Relaxed crystal structures

Ni2Al2Ge (P-3m1), relaxed in r2SCAN:
{"group": "P-3m1", "cell": {"a": 3.982, "c": 4.921}, "sites": [["Ge", "1a", 0, 0, 0], ["Ni", "2d", "1/3", "2/3", 0.1529], ["Al", "2d", "1/3", "2/3", 0.646]]}

Ir2AlGe2 (P-3m1), relaxed in PBEsol:
{"group": "P-3m1", "cell": {"a": 4.251, "c": 5.04}, "sites": [["Al", "1a", 0, 0, 0], ["Ir", "2d", "1/3", "2/3", 0.1628], ["Ge", "2d", "1/3", "2/3", 0.6538]]}
